Relaxed structures from a DFT study of these cases:
- an O vacancy with added S near the interface of amorphous SiO2 on amorphous InGaZnO4 (model 2)
- an O vacancy near the interface of amorphous SiO2 on amorphous InGaZnO4 (model 2)

They can include metastable forms and reference structures, such as a clean host or a free molecule. Learned potentials proposed many of the starting structures, and made any amorphous part.

A periodic cell (Ga20In20O149SSi35Zn20, charge +1, net moment 1 μB), relaxed in r2SCAN:
245
Lattice="11 0 0 0 11 0 0 0 26.7144" pbc="T T T"
In 8.446 5.829 0.056
O 3.578 9.043 0.121
Zn 9.061 1.19 0.216
O 7.04 1.483 0.153
Zn 10.795 3.537 0.526
O 7.285 3.979 0.491
O 6.728 6.929 0.692
Zn 5.925 0.187 0.918
O 6.825 9.507 0.853
Ga 2.592 10.502 1.043
O 9.768 10.565 0.965
Zn 2.687 7.544 1.166
O 9.752 7.828 1.208
O 3.974 6.224 1.615
O 4.255 0.101 1.736
Zn 2.446 2.527 1.651
O 9.632 2.461 1.818
O 1.492 9.16 1.759
O 1.105 4.061 1.92
O 9.116 5.35 2.049
O 1.653 0.843 2.081
In 8.521 9.251 2.213
Zn 10.732 6.609 2.283
Zn 10.619 0.694 2.402
In 7.906 3.476 2.522
In 5.72 6.698 2.524
O 3.595 3.296 2.921
O 1.513 6.816 2.924
In 2.865 5.206 3.092
O 6.657 2.029 3.338
O 7.478 7.69 3.361
Ga 4.609 10.324 3.405
O 6.766 5.086 3.549
O 9.007 10.813 3.544
In 10.996 3.556 3.59
Ga 1.753 8.589 3.566
O 3.662 8.766 3.62
O 6.403 10.243 3.712
Ga 8.48 6.029 3.783
Zn 4.88 2.42 4.014
Zn 1.976 0.841 4.118
O 0.244 1.653 4.227
O 10.06 6.844 4.279
Ga 7.42 0.689 4.389
O 9.175 4.128 4.366
O 4.458 6.264 4.353
O 3.871 0.654 4.466
O 1.031 10.043 4.51
O 1.573 4.575 4.94
Zn 6.884 8.697 5.029
Zn 10.133 0.207 5.129
Ga 5.787 5.195 5.256
Ga 3.833 7.731 5.413
O 1.923 7.819 5.446
O 8.643 1.413 5.626
O 4.597 3.699 5.571
In 0.37 6.258 5.747
O 6.797 6.747 5.897
O 5.084 9.059 5.975
Ga 2.802 3.672 6.087
O 8.102 9.762 6.144
O 6.138 1.082 6.191
Ga 1.217 9.573 6.323
O 2.471 1.876 6.419
In 9.004 3.311 6.383
O 7.037 4.281 6.401
In 4.321 0.133 6.498
O 0.083 0.041 6.829
O 9.534 5.368 6.984
O 4.165 6.715 7.006
Zn 6.088 2.786 7.199
O 2.745 9.916 7.247
Zn 7.774 0.505 7.281
Ga 7.754 5.885 7.287
Ga 0.903 1.557 7.416
O 10.845 3.056 7.447
Zn 5.703 7.864 7.511
S 10.774 8.223 7.513
Ga 8.632 8.936 7.648
O 1.312 5.914 7.656
O 2.854 4.211 7.887
O 8.009 2.29 8.162
Ga 3.097 6.102 8.33
O 7.638 7.555 8.29
Zn 10.927 4.714 8.393
O 4.436 0.617 8.607
Zn 3.303 2.506 8.855
O 5.321 3.119 8.931
O 8.128 10.179 8.938
O 7.286 5.152 9.018
O 1.646 1.415 9.107
O 5.182 8.63 9.19
In 3.472 9.766 9.173
Ga 0.518 7.575 9.602
O 2.384 7.561 9.598
O 10.424 6.093 9.706
O 4.257 5.826 9.794
Ga 8.554 2.47 9.889
Ga 5.685 4.659 9.87
O 9.969 1.314 10.117
Ga 8.648 5.705 10.13
Zn 9.547 10.462 10.255
In 5.296 1.354 10.384
In 6.836 8.819 10.406
Ga 0.655 1.909 10.56
O 10.94 9.011 10.681
O 3.692 2.612 10.836
O 9.08 4.021 10.79
O 1.006 3.684 10.979
O 3.212 10.522 11.047
O 7.255 1.906 11.123
Ga 3.751 7.021 11.186
O 8.048 7.047 11.221
O 5.834 10.562 11.373
Ga 2.721 3.828 11.713
O 6.048 4.717 11.675
O 8.428 9.673 11.716
O 5.379 7.812 11.924
In 1.425 9.999 11.88
Zn 10.564 4.56 12.028
O 0.801 1.003 12.162
O 3.044 5.605 12.255
O 2.75 8.204 12.315
In 9.614 8.051 12.431
O 10.858 6.392 12.499
Zn 7.069 3.334 12.575
In 7.339 0.264 12.665
In 6.748 6.335 12.834
In 4.324 9.667 12.751
Zn 1.466 7.024 13.239
O 2.61 3.361 13.49
O 0.327 8.951 13.519
O 6.151 1.959 13.585
O 8.069 4.683 13.62
O 10.366 3.466 13.736
O 8.912 0.666 13.873
In 0.948 2.064 13.933
O 8.209 7.466 13.944
O 2.425 10.447 13.871
O 5.63 10.559 14.15
In 3.465 5.051 14.303
O 5.279 6.199 14.422
Si 1.147 9.845 14.64
Si 9.167 4.076 14.674
Si 5.58 1.064 14.815
O 0.138 0.068 15.045
O 2.15 6.513 15.102
Si 9.486 10.963 15.175
O 4.098 1.504 15.276
O 8.984 9.446 15.338
Si 8.162 8.077 15.447
O 8.343 3 15.549
O 4.025 8.212 15.634
Si 5.301 7.216 15.722
O 1.61 2.476 15.784
O 9.832 5.081 15.778
O 6.581 8.165 15.798
O 1.475 8.948 15.928
O 6.556 1.167 16.114
Si 2.534 7.747 16.12
Si 3.137 2.42 16.183
O 3.883 3.978 16.185
O 9.133 0.712 16.551
Si 7.966 1.821 16.578
O 8.81 7.249 16.648
O 5.13 6.199 16.969
Si 9.392 5.835 17.15
Si 4.668 4.733 17.463
O 3.174 1.962 17.713
O 2.603 7.439 17.684
O 5.927 3.868 17.899
O 8.258 5.014 17.946
O 7.959 2.367 18.09
O 10.578 6.156 18.194
O 0.745 0.786 18.406
Si 7.407 3.799 18.57
O 3.64 4.845 18.672
Si 2.005 1.777 18.81
Si 2.591 7.906 19.241
O 9.856 9.773 19.243
O 1.387 3.2 19.26
O 3.006 9.45 19.46
Si 10.849 0.044 19.555
Si 10.865 6.553 19.75
O 1.127 7.552 19.797
O 2.87 1.083 19.992
O 3.639 7.035 20.086
O 7.399 3.861 20.171
Si 3.804 5.442 20.181
O 9.93 1.137 20.345
O 9.681 7.427 20.444
O 0.146 5.161 20.545
Si 2.549 10.596 20.528
Si 9.279 8.991 20.594
O 0.953 10.48 20.612
Si 1.264 3.989 20.671
O 5.278 5.233 20.722
O 7.686 9.055 20.941
O 2.672 4.705 21.056
Si 6.508 4.455 21.385
Si 9.383 0.595 21.782
O 0.978 2.846 21.774
O 9.809 9.982 21.825
O 7.76 0.55 21.866
O 3.173 10.476 21.983
O 5.886 3.241 22.24
Si 7.227 10.024 22.192
O 7.342 5.499 22.254
O 5.637 9.884 22.283
O 10.025 1.514 22.942
Si 4.397 10.614 23.003
Si 0.453 2.256 23.17
O 8.845 7.427 23.335
O 4.878 1.105 23.377
O 9.641 5.007 23.36
Si 8.286 5.905 23.497
Si 5.325 2.629 23.6
O 7.828 9.745 23.682
O 1.388 1.21 24.002
O 3.978 3.381 24.159
O 0.474 3.476 24.215
O 0.978 6.006 24.222
Si 8.886 8.699 24.338
O 3.894 9.925 24.364
Si 10.802 4.909 24.452
O 6.486 2.817 24.73
O 3.254 7.344 24.776
O 10.319 9.228 24.786
O 7.592 5.657 24.904
Si 2.08 6.375 25.346
Si 4.035 8.657 25.337
O 5.619 8.336 25.394
Si 1.236 1.259 25.626
Si 3.491 3.533 25.687
O 8.194 8.206 25.752
O 2.761 4.958 25.889
O 10.269 4.941 26.006
O 10.823 1.83 26.186
O 2.422 2.349 26.215
O 1.558 10.793 26.222
Si 6.404 2.932 26.346
O 1.317 7.161 26.538
Si 6.767 8.272 26.497
O 4.793 3.195 26.645
In 0.02 9.05 26.71

A periodic cell (Ga20In20O149SSi35Zn20, charge +1, net moment 1 μB), relaxed in r2SCAN:
245
Lattice="11 0 0 0 11 0 0 0 26.7144" pbc="T T T"
O 7.046 1.486 0.122
In 8.482 5.867 0.104
O 3.581 9.025 0.102
Zn 9.059 1.183 0.204
Zn 10.791 3.535 0.528
O 7.31 3.983 0.465
O 6.703 6.936 0.647
O 6.798 9.517 0.826
Zn 5.916 0.208 0.895
O 9.767 10.546 0.936
Ga 2.595 10.478 1.028
Zn 2.667 7.527 1.151
O 9.752 7.79 1.174
Zn 2.422 2.51 1.645
O 3.94 6.216 1.629
O 4.252 0.084 1.729
O 9.632 2.454 1.83
O 1.507 9.133 1.758
O 1.092 4.037 1.939
O 1.64 0.817 2.066
O 9.083 5.359 2.114
In 8.51 9.234 2.157
Zn 10.61 0.676 2.384
Zn 10.653 6.604 2.374
In 7.905 3.509 2.507
In 5.716 6.68 2.481
O 3.593 3.28 2.892
O 1.475 6.793 2.958
In 2.838 5.181 3.09
O 6.664 2.015 3.297
O 7.447 7.719 3.276
Ga 4.612 10.31 3.397
O 6.697 5.024 3.469
O 9.022 10.787 3.515
In 10.942 3.537 3.587
Ga 1.764 8.559 3.569
O 3.673 8.75 3.643
O 6.399 10.246 3.724
Zn 4.88 2.39 3.966
Ga 8.366 6.073 3.984
Zn 1.962 0.802 4.082
O 0.248 1.637 4.236
Ga 7.453 0.682 4.322
O 10.032 6.85 4.327
O 9.142 4.116 4.413
O 4.486 6.245 4.366
O 3.852 0.634 4.457
O 1.032 10.004 4.512
O 1.571 4.543 4.945
Zn 6.915 8.679 5.001
Zn 10.136 0.18 5.125
Ga 5.801 5.114 5.186
Ga 3.868 7.705 5.412
O 4.586 3.65 5.533
O 1.954 7.793 5.478
O 8.634 1.392 5.601
O 7.168 6.595 5.568
In 0.381 6.233 5.743
O 5.14 9.008 5.99
Ga 2.806 3.642 6.077
O 8.123 9.765 6.134
O 6.113 1.075 6.215
Ga 1.227 9.535 6.326
In 9.004 3.273 6.404
O 6.987 4.259 6.43
In 4.294 0.154 6.499
O 2.504 1.851 6.481
O 0.097 0.007 6.825
O 9.552 5.314 7.015
O 4.257 6.684 7.013
Zn 7.752 0.474 7.239
Zn 6.07 2.755 7.226
Ga 7.768 5.855 7.229
O 2.766 9.884 7.248
Ga 0.908 1.518 7.433
O 10.854 3.015 7.473
S 10.757 8.19 7.52
Zn 5.62 7.962 7.616
Ga 8.607 8.894 7.627
O 1.342 5.885 7.653
O 2.886 4.203 7.875
O 7.499 7.529 8.106
O 8.014 2.238 8.16
Ga 3.129 6.094 8.319
Zn 10.95 4.689 8.401
O 4.437 0.625 8.625
Zn 3.296 2.49 8.85
O 5.338 3.118 8.962
O 7.319 5.154 9.004
O 8.103 10.076 8.972
O 1.649 1.357 9.128
In 3.423 9.825 9.206
O 5.109 8.639 9.317
Ga 0.524 7.562 9.611
O 2.386 7.556 9.587
O 10.436 6.075 9.712
O 4.282 5.835 9.791
Ga 8.559 2.447 9.888
Ga 5.717 4.676 9.859
O 9.97 1.286 10.116
Ga 8.664 5.682 10.139
Zn 9.537 10.437 10.256
In 5.29 1.374 10.411
In 6.812 8.854 10.475
Ga 0.655 1.893 10.567
O 10.943 9.002 10.688
O 3.666 2.611 10.833
O 9.084 3.997 10.799
O 1.001 3.678 10.958
O 7.262 1.903 11.131
O 3.203 10.561 11.088
Ga 3.773 7.051 11.167
O 8.057 7.058 11.194
O 5.825 10.59 11.415
Ga 2.715 3.848 11.699
O 6.073 4.727 11.667
O 8.431 9.685 11.753
In 1.415 10.005 11.898
Zn 10.575 4.557 12.028
O 5.394 7.824 11.969
O 0.785 1.007 12.179
O 3.054 5.624 12.239
O 2.758 8.219 12.303
In 9.623 8.05 12.432
O 10.87 6.393 12.492
Zn 7.091 3.341 12.569
In 7.347 0.283 12.694
In 6.761 6.338 12.838
In 4.316 9.686 12.788
Zn 1.484 7.022 13.221
O 2.6 3.381 13.477
O 0.329 8.955 13.529
O 6.156 1.983 13.594
O 8.081 4.69 13.619
O 10.376 3.48 13.741
O 8.924 0.702 13.889
In 0.952 2.074 13.94
O 8.224 7.464 13.944
O 2.424 10.45 13.891
O 5.634 10.583 14.176
In 3.474 5.058 14.293
O 5.29 6.191 14.428
Si 9.178 4.09 14.678
Si 1.144 9.846 14.656
Si 5.583 1.092 14.828
O 0.14 0.071 15.064
O 2.155 6.516 15.093
Si 9.488 10.979 15.187
O 4.096 1.53 15.275
O 8.973 9.465 15.323
Si 8.167 8.087 15.442
O 8.36 3.014 15.559
O 4.027 8.213 15.621
Si 5.306 7.219 15.719
O 1.612 2.501 15.786
O 9.838 5.103 15.776
O 6.584 8.171 15.785
O 1.474 8.943 15.938
O 6.554 1.204 16.128
Si 2.538 7.745 16.117
Si 3.138 2.443 16.189
O 3.887 3.998 16.188
O 9.127 0.718 16.566
Si 7.972 1.842 16.591
O 8.82 7.272 16.649
O 5.138 6.215 16.975
Si 9.397 5.854 17.149
Si 4.673 4.749 17.469
O 3.176 1.982 17.715
O 2.616 7.437 17.68
O 5.932 3.884 17.906
O 8.257 5.038 17.942
O 7.971 2.393 18.101
O 10.586 6.165 18.192
O 0.748 0.802 18.396
Si 7.412 3.824 18.577
O 3.645 4.858 18.678
Si 2.005 1.793 18.81
Si 2.595 7.915 19.234
O 9.856 9.785 19.227
O 1.387 3.213 19.265
O 3.011 9.46 19.444
Si 10.851 0.055 19.543
Si 10.87 6.566 19.747
O 1.13 7.567 19.788
O 2.871 1.094 19.988
O 3.639 7.049 20.089
O 7.409 3.894 20.177
Si 3.807 5.456 20.188
O 9.935 1.149 20.333
O 9.682 7.439 20.432
O 0.151 5.177 20.547
Si 2.552 10.604 20.515
Si 9.278 9.003 20.578
O 0.955 10.486 20.596
Si 1.267 4.001 20.677
O 5.281 5.254 20.729
O 7.685 9.066 20.922
O 2.676 4.716 21.061
Si 6.504 4.464 21.395
O 7.756 0.561 21.84
Si 9.38 0.605 21.767
O 0.978 2.86 21.78
O 9.809 9.994 21.807
O 3.177 10.483 21.969
O 5.867 3.233 22.216
Si 7.226 10.035 22.174
O 7.322 5.489 22.297
O 5.637 9.886 22.275
O 10.021 1.517 22.932
Si 4.396 10.615 22.994
Si 0.447 2.257 23.17
O 8.83 7.438 23.325
O 4.884 1.1 23.38
O 9.639 5.016 23.368
Si 8.285 5.914 23.521
Si 5.323 2.629 23.587
O 7.839 9.768 23.66
O 1.382 1.208 23.999
O 3.974 3.374 24.15
O 0.457 3.467 24.225
O 0.985 5.99 24.205
Si 8.886 8.714 24.322
O 3.873 9.923 24.346
Si 10.8 4.907 24.459
O 6.492 2.837 24.705
O 3.263 7.331 24.749
O 10.33 9.224 24.762
O 7.625 5.688 24.945
Si 2.089 6.367 25.324
O 5.619 8.349 25.347
Si 4.031 8.651 25.312
Si 1.238 1.252 25.623
Si 3.498 3.527 25.682
O 8.193 8.254 25.743
O 2.767 4.953 25.882
O 10.284 4.946 26.017
O 10.828 1.822 26.197
O 2.428 2.341 26.212
O 1.56 10.782 26.212
Si 6.422 2.946 26.323
O 1.324 7.164 26.506
Si 6.754 8.284 26.464
O 4.808 3.197 26.629
In 0.024 9.024 26.686

A periodic cell (Ga20In20O149SSi35Zn20), relaxed in r2SCAN:
245
Lattice="11 0 0 0 11 0 0 0 26.7144" pbc="T T T"
In 0.005 9.017 0.044
O 7.013 1.445 0.126
In 8.425 5.776 0.08
O 3.553 9.018 0.13
Zn 9.041 1.143 0.213
O 7.253 3.946 0.519
Zn 10.746 3.496 0.573
O 6.741 6.909 0.733
O 6.826 9.482 0.888
Zn 5.93 0.173 0.973
O 9.752 10.532 0.992
Ga 2.571 10.492 1.057
Zn 2.695 7.518 1.191
O 9.739 7.792 1.274
O 3.996 6.184 1.632
O 4.244 0.059 1.741
Zn 2.386 2.536 1.669
O 9.564 2.396 1.765
O 1.455 9.156 1.758
O 1.05 4.062 1.961
O 1.647 0.837 2.083
O 9.103 5.291 2.065
Zn 10.736 6.55 2.321
In 8.508 9.222 2.268
Zn 10.611 0.707 2.402
In 7.903 3.41 2.558
In 5.73 6.655 2.563
O 1.537 6.806 2.863
O 3.528 3.275 2.97
In 2.869 5.21 3.133
O 6.634 1.958 3.324
Ga 4.58 10.255 3.405
O 7.492 7.623 3.45
O 6.768 5.056 3.61
Ga 1.708 8.564 3.571
O 3.62 8.703 3.576
O 8.984 10.776 3.587
In 0.042 3.636 3.719
O 6.383 10.185 3.7
Ga 8.511 5.953 3.8
Zn 4.862 2.37 4.003
Zn 1.977 0.872 4.164
O 0.216 1.673 4.17
O 10.129 6.638 4.346
O 3.889 0.609 4.447
Ga 7.378 0.635 4.435
O 9.142 4.045 4.392
O 4.456 6.233 4.38
O 1.05 10.056 4.495
O 1.558 4.622 5.05
Zn 10.141 0.248 5.117
Zn 6.788 8.65 5.052
Ga 5.758 5.145 5.297
Ga 3.731 7.675 5.415
O 1.85 7.767 5.433
O 4.603 3.648 5.548
O 8.616 1.369 5.65
O 4.981 9 5.929
In 0.307 6.213 6.046
Ga 2.815 3.608 6.09
O 6.636 6.734 6.127
O 6.121 1.055 6.192
O 7.932 9.692 6.201
O 2.419 1.801 6.258
Ga 1.201 9.613 6.311
In 9.028 3.266 6.423
O 7.039 4.236 6.399
In 4.304 0.099 6.494
O 0.072 0.082 6.808
O 3.958 6.66 7.024
O 9.514 5.311 7.159
Zn 7.753 0.476 7.311
Zn 6.099 2.745 7.255
O 2.725 9.917 7.252
Ga 0.934 1.562 7.394
O 10.912 3.078 7.39
Ga 7.694 5.785 7.354
S 10.713 8.299 7.363
Zn 5.521 7.763 7.493
Ga 8.603 8.909 7.664
O 2.889 4.065 7.855
O 8.029 2.297 8.135
O 1.119 6.022 8.25
Ga 2.993 5.879 8.353
O 7.969 7.398 8.469
O 4.427 0.62 8.599
Zn 10.941 4.525 8.701
Zn 3.344 2.473 8.876
O 8.175 10.212 8.909
O 5.402 3.053 9.016
O 1.652 1.429 9.09
O 7.191 5.149 9.095
O 5.354 8.738 9.07
In 3.51 9.74 9.186
Ga 0.676 7.74 9.402
O 2.559 7.785 9.642
Ga 8.58 2.663 9.83
O 4.163 5.763 9.819
Ga 8.65 6.114 9.869
Ga 5.625 4.624 9.952
Zn 9.728 10.527 10.085
O 9.943 1.461 10.158
O 9.472 4.33 10.191
O 0.362 9.48 10.226
O 10.294 6.933 10.291
In 5.284 1.338 10.433
In 6.903 8.885 10.416
Ga 0.665 1.974 10.525
O 3.695 2.643 10.856
O 1.033 3.787 10.863
O 7.336 2.116 11.122
O 3.437 10.593 11.081
Ga 3.678 7.092 11.155
O 7.86 7.072 11.239
O 6.023 10.621 11.385
O 8.642 9.688 11.598
Ga 2.731 3.902 11.676
O 5.881 4.723 11.782
In 1.539 10.113 11.802
Zn 10.588 4.687 11.922
O 5.306 7.871 11.875
O 0.886 1.105 12.12
O 2.973 5.681 12.244
In 9.642 7.926 12.282
O 2.723 8.267 12.36
In 7.589 0.369 12.501
Zn 6.922 3.372 12.679
In 6.675 6.384 12.823
In 4.374 9.67 12.787
O 10.781 6.298 12.896
Zn 1.449 7.075 13.234
O 0.298 9.043 13.377
O 6.183 1.836 13.522
O 2.602 3.412 13.452
O 8.066 4.724 13.547
O 10.338 3.472 13.626
O 2.424 10.512 13.844
O 8.99 0.739 13.866
In 0.946 2.11 13.905
O 8.157 7.556 13.875
O 5.603 10.475 14.23
In 3.449 5.09 14.275
O 5.262 6.233 14.439
Si 1.131 9.863 14.541
Si 9.171 4.101 14.59
Si 5.607 0.995 14.792
O 0.159 0.079 15.041
O 2.167 6.515 15.119
O 4.146 1.539 15.246
Si 9.517 10.997 15.167
O 8.944 9.512 15.343
Si 8.166 8.113 15.39
O 8.303 3.034 15.455
Si 5.296 7.245 15.743
O 4.028 8.249 15.657
O 1.631 2.487 15.753
O 9.844 5.036 15.756
O 6.603 8.147 15.843
O 1.446 8.936 15.82
O 6.587 1.166 16.086
Si 3.159 2.425 16.147
Si 2.524 7.775 16.095
O 3.878 3.994 16.168
O 9.177 0.791 16.524
Si 7.981 1.869 16.52
O 8.89 7.267 16.542
O 5.096 6.225 16.985
Si 9.401 5.848 17.09
Si 4.646 4.747 17.447
O 3.178 1.955 17.68
O 2.558 7.499 17.67
O 5.912 3.891 17.884
O 8.223 5.09 17.901
O 7.981 2.441 18.028
O 10.569 6.15 18.171
O 0.756 0.775 18.405
Si 7.402 3.853 18.528
O 3.625 4.836 18.667
Si 2.022 1.771 18.787
Si 2.573 7.913 19.233
O 9.88 9.762 19.25
O 1.394 3.186 19.251
O 2.993 9.45 19.482
Si 10.859 0.046 19.558
Si 10.854 6.538 19.726
O 1.119 7.533 19.803
O 2.892 1.084 19.973
O 7.391 3.898 20.136
O 3.635 7.035 20.058
Si 3.79 5.442 20.17
O 9.918 1.127 20.34
O 9.675 7.412 20.433
O 0.126 5.14 20.519
Si 2.558 10.611 20.539
Si 9.289 8.98 20.593
O 0.96 10.515 20.637
Si 1.256 3.978 20.657
O 5.255 5.229 20.737
O 7.696 9.045 20.945
O 2.652 4.715 21.047
Si 6.502 4.452 21.373
Si 9.387 0.583 21.782
O 0.976 2.839 21.767
O 9.816 9.97 21.826
O 7.765 0.533 21.879
O 3.192 10.498 21.991
O 5.895 3.226 22.23
Si 7.239 10.005 22.204
O 7.335 5.483 22.262
O 5.647 9.865 22.293
O 10.03 1.505 22.937
Si 4.414 10.604 23.017
Si 0.458 2.247 23.168
O 4.908 1.091 23.391
O 9.626 4.981 23.382
O 8.836 7.404 23.355
Si 8.273 5.882 23.514
Si 5.335 2.624 23.599
O 7.84 9.724 23.693
O 1.39 1.199 23.999
O 3.976 3.361 24.153
O 0.478 3.467 24.211
O 0.957 5.994 24.241
Si 8.884 8.671 24.365
O 3.911 9.902 24.369
Si 10.79 4.888 24.473
O 6.488 2.83 24.732
O 3.243 7.331 24.775
O 10.319 9.19 24.82
O 7.575 5.639 24.92
Si 2.072 6.363 25.356
O 5.612 8.305 25.434
Si 4.029 8.637 25.354
Si 1.226 1.244 25.627
Si 3.481 3.513 25.683
O 8.187 8.185 25.776
O 2.764 4.946 25.881
O 10.254 4.905 26.024
O 10.808 1.807 26.174
O 2.401 2.347 26.213
O 1.559 10.781 26.218
Si 6.389 2.905 26.353
Si 6.766 8.251 26.534
O 4.777 3.166 26.641
O 1.317 7.139 26.555

A periodic cell (Ga20In20O149SSi35Zn20, charge +2), relaxed in r2SCAN:
245
Lattice="11 0 0 0 11 0 0 0 26.7144" pbc="T T T"
O 3.628 9.093 0.091
Zn 9.051 1.184 0.204
O 7.037 1.45 0.172
Zn 10.794 3.536 0.521
O 7.264 3.938 0.476
O 6.731 6.901 0.69
Zn 5.913 0.123 0.876
O 6.839 9.468 0.855
Ga 2.618 10.517 1.009
O 9.763 10.579 0.977
Zn 2.761 7.593 1.078
O 9.77 7.876 1.181
Zn 2.465 2.519 1.591
O 3.96 6.263 1.619
O 4.26 0.138 1.745
O 1.562 9.127 1.73
O 9.644 2.474 1.865
O 1.114 4.076 1.917
O 1.65 0.84 2.044
O 9.11 5.336 1.978
Zn 10.776 6.599 2.114
In 8.543 9.253 2.24
Zn 10.605 0.677 2.417
In 7.887 3.489 2.511
In 5.717 6.756 2.525
O 3.662 3.275 2.817
In 2.918 5.159 3.045
O 1.475 6.794 3.092
O 6.671 2.103 3.444
O 7.441 7.719 3.389
Ga 4.653 10.403 3.427
Ga 1.876 8.653 3.514
In 10.983 3.489 3.561
O 6.788 5.128 3.555
O 3.763 8.8 3.573
O 9.046 10.807 3.586
Ga 8.494 6.037 3.687
O 6.443 10.302 3.72
Zn 2.015 0.819 4.027
Zn 4.857 2.477 4.07
O 9.985 6.994 4.087
O 0.301 1.621 4.244
O 4.521 6.319 4.338
Ga 7.444 0.73 4.438
O 9.253 4.22 4.404
O 3.869 0.691 4.531
O 1.119 10.036 4.501
O 1.617 4.559 4.878
Zn 6.938 8.742 5.038
In 0.61 6.382 5.119
Zn 10.184 0.199 5.173
Ga 5.806 5.222 5.277
Ga 3.949 7.771 5.396
O 4.503 3.845 5.505
O 2.08 7.872 5.46
O 8.691 1.368 5.683
O 5.144 9.104 5.968
O 6.749 6.754 6.135
O 6.198 1.058 6.233
Ga 2.81 3.853 6.247
O 8.178 9.637 6.215
O 7.049 4.229 6.33
Ga 1.308 9.579 6.33
In 9.019 3.296 6.4
In 4.387 0.154 6.575
O 2.672 2.059 6.726
O 0.194 0.015 6.849
O 4.151 6.77 7.025
S 10.702 7.967 6.981
O 10.938 3.009 7.217
Zn 6.134 2.759 7.277
O 2.799 9.963 7.322
Zn 7.841 0.461 7.359
Ga 0.986 1.547 7.447
O 9.433 5.223 7.365
Ga 7.629 5.703 7.449
Zn 5.73 7.857 7.512
O 2.146 4.858 7.724
Ga 8.668 8.791 7.728
Zn 0.201 4.776 7.974
O 0.56 7.057 8.033
O 7.963 2.321 8.171
O 4.886 3.548 8.442
Ga 3.168 6.247 8.425
O 7.925 7.35 8.562
O 4.563 0.615 8.745
Zn 3.405 2.35 8.799
O 8.269 10.157 8.896
O 1.656 1.531 9.179
O 7.112 5.048 9.158
O 5.371 8.698 9.151
In 3.571 9.733 9.255
O 2.547 7.688 9.613
Ga 0.68 7.865 9.754
Ga 8.499 2.711 9.885
O 4.179 5.82 9.899
Ga 5.473 4.483 9.95
Ga 8.609 5.991 9.978
O 0.49 9.65 10.123
Zn 9.725 10.572 10.14
O 9.892 1.505 10.176
O 10.222 7.043 10.391
O 9.293 4.306 10.499
In 6.936 8.803 10.497
Ga 0.585 2.073 10.562
In 5.131 1.139 10.754
O 3.991 2.881 10.762
O 1.07 3.814 10.964
O 7.195 2.022 11.084
O 3.487 10.615 11.16
Ga 3.743 7.014 11.296
O 7.831 7.025 11.309
O 6.045 10.451 11.549
O 8.696 9.666 11.612
Ga 2.769 3.865 11.71
O 5.867 4.668 11.776
In 1.546 10.193 11.861
Zn 10.549 4.646 12.006
O 5.296 7.809 12.021
O 0.895 1.153 12.133
O 2.978 5.638 12.338
O 2.663 8.252 12.279
In 9.594 7.884 12.415
In 7.615 0.322 12.55
Zn 6.88 3.307 12.679
In 6.675 6.274 12.888
O 10.788 6.278 12.944
In 4.356 9.548 12.954
Zn 1.469 7.008 13.264
O 0.286 9.066 13.342
O 2.696 3.293 13.45
O 6.128 1.746 13.508
O 8.034 4.643 13.569
O 10.341 3.456 13.685
O 9.025 0.75 13.877
O 8.129 7.484 13.943
O 2.428 10.45 13.877
In 0.941 2.118 13.951
In 3.459 4.993 14.348
O 5.576 10.416 14.341
O 5.268 6.15 14.494
Si 9.152 4.074 14.632
Si 1.107 9.819 14.562
Si 5.583 0.952 14.841
O 0.162 0.047 15.073
O 2.159 6.442 15.127
Si 9.513 10.98 15.186
O 4.124 1.501 15.28
O 8.909 9.499 15.288
Si 8.138 8.098 15.441
O 8.313 2.997 15.496
O 4 8.191 15.606
O 1.634 2.513 15.781
O 9.801 5.064 15.754
Si 5.281 7.197 15.771
O 1.405 8.847 15.801
O 6.574 8.121 15.88
O 6.579 1.163 16.107
Si 2.507 7.711 16.098
Si 3.155 2.392 16.197
O 3.888 3.951 16.214
O 9.158 0.743 16.551
Si 7.978 1.841 16.563
O 8.89 7.298 16.602
O 5.063 6.209 17.029
Si 9.386 5.853 17.112
Si 4.641 4.722 17.495
O 3.161 1.912 17.717
O 2.566 7.475 17.672
O 5.91 3.867 17.914
O 8.202 5.082 17.895
O 7.986 2.421 18.061
O 10.567 6.124 18.178
O 0.724 0.775 18.403
Si 7.406 3.84 18.541
O 3.602 4.807 18.695
Si 1.986 1.761 18.812
Si 2.563 7.9 19.238
O 9.831 9.762 19.228
O 1.372 3.189 19.252
Si 10.82 0.035 19.545
O 2.977 9.441 19.47
Si 10.841 6.533 19.731
O 1.104 7.53 19.794
O 2.837 1.075 20.009
O 7.409 3.899 20.143
O 3.616 7.022 20.072
Si 3.769 5.429 20.192
O 9.896 1.122 20.338
O 9.655 7.409 20.42
O 0.11 5.143 20.536
Si 2.51 10.585 20.531
Si 9.255 8.972 20.57
O 0.914 10.47 20.612
Si 1.235 3.978 20.659
O 5.24 5.214 20.738
O 7.66 9.031 20.914
O 2.632 4.703 21.072
Si 6.51 4.469 21.358
Si 9.352 0.576 21.771
O 0.943 2.831 21.761
O 9.771 9.96 21.816
O 7.729 0.528 21.864
O 3.126 10.46 21.992
O 5.94 3.246 22.24
O 7.345 5.536 22.203
O 5.606 9.867 22.234
Si 7.198 9.998 22.16
O 9.992 1.494 22.937
Si 4.383 10.61 22.961
Si 0.42 2.236 23.15
O 4.867 1.103 23.324
O 9.627 4.979 23.349
O 8.883 7.408 23.33
Si 8.282 5.899 23.455
Si 5.34 2.613 23.567
O 7.774 9.697 23.662
O 1.351 1.186 23.989
O 3.994 3.373 24.132
O 0.462 3.453 24.209
O 0.962 5.995 24.237
Si 8.87 8.692 24.311
O 3.92 9.924 24.343
Si 10.789 4.887 24.436
O 6.484 2.756 24.726
O 7.548 5.635 24.844
O 3.23 7.349 24.805
O 10.285 9.275 24.765
Si 4.057 8.659 25.305
Si 2.07 6.351 25.356
O 5.629 8.299 25.388
Si 1.212 1.249 25.605
Si 3.492 3.51 25.652
O 8.203 8.168 25.734
O 2.767 4.936 25.88
O 10.251 4.92 25.993
O 10.811 1.823 26.202
O 2.412 2.33 26.185
O 1.537 10.78 26.212
Si 6.386 2.882 26.334
Si 6.783 8.242 26.487
O 4.779 3.156 26.625
O 1.312 7.117 26.58
In 8.392 5.759 26.698
In 0 9.084 26.67
